Relaxed surfaces of SnSO4 (Pnma)

Miller indices refer to the conventional cell with roughly a = 8.8 Å, b = 5.3 Å, c = 7.1 Å. A slab's termination, or an adsorbate's site, needn't be the most stable one. Unless it was free, the lattice is the bulk crystal's, which may come from another functional.

A (110) slab (48 O, 12 S and 12 Sn atoms), relaxed in r2SCAN with the first 30 atoms held:
72
Lattice="7.4318 0 0 0 10.5391 0 0 0 28.9907" pbc="T T F"
O 5.917 8.779 11.701
S 1.369 1.277 11.808
O 4.596 6.771 11.938
O 0.88 2.461 12.492
S 5.085 7.956 12.621
O 2.201 0.453 12.729
O 1.515 5.615 12.915
Sn 1.796 8.83 13.125
O 3.989 8.837 13.129
O 3.443 4.35 13.581
Sn 5.636 4.357 13.585
O 5.917 7.572 13.795
O 5.231 2.194 13.982
S 2.347 5.231 14.089
O 6.552 0.186 14.219
O 2.836 6.416 14.772
S 6.062 1.371 14.902
O 1.515 4.408 15.009
O 2.201 9.569 15.196
Sn 1.92 2.245 15.406
O 7.159 2.252 15.41
O 0.273 8.304 15.861
Sn 5.512 8.311 15.865
O 5.231 0.987 16.075
O 5.917 6.149 16.262
S 1.369 9.185 16.369
O 4.596 4.141 16.499
O 0.88 10.37 17.053
S 5.085 5.325 17.182
O 2.201 8.362 17.29
O 5.737 0.239 6.893
O 4.693 8.848 7.979
S 5.188 10.249 8.093
O 1.392 8.025 8.271
O 4.035 0.554 8.625
Sn 1.905 0.223 8.795
O 6.189 10.251 9.237
O 3.325 6.888 9.263
O 5.203 4.697 9.359
Sn 5.464 7.197 9.39
S 2.109 7.733 9.488
O 6.417 2.637 9.886
O 2.515 9.039 10.144
S 5.938 3.935 10.368
O 1.287 6.968 10.471
O 2.181 1.605 10.598
Sn 1.809 4.823 10.908
O 7.08 4.794 10.855
Sn 5.551 0.63 11.104
O 0.265 0.383 11.336
O 5.068 3.7 11.567
O 1.352 2.902 17.424
O 3.981 6.219 17.654
Sn 1.835 5.972 17.886
O 3.364 1.808 18.136
Sn 5.525 1.779 18.083
O 5.897 4.997 18.393
O 5.003 10.174 18.52
S 2.222 2.667 18.623
O 6.231 8.102 18.847
O 2.701 3.965 19.105
S 5.825 9.408 19.503
O 1.487 1.905 19.632
Sn 1.748 9.944 19.6
O 7.041 10.253 19.727
O 2.473 6.89 19.754
Sn 5.621 6.379 20.196
O 0.319 6.048 20.365
O 5.108 9.116 20.72
S 1.472 6.892 20.898
O 0.977 8.293 21.012
O 2.021 6.363 22.097
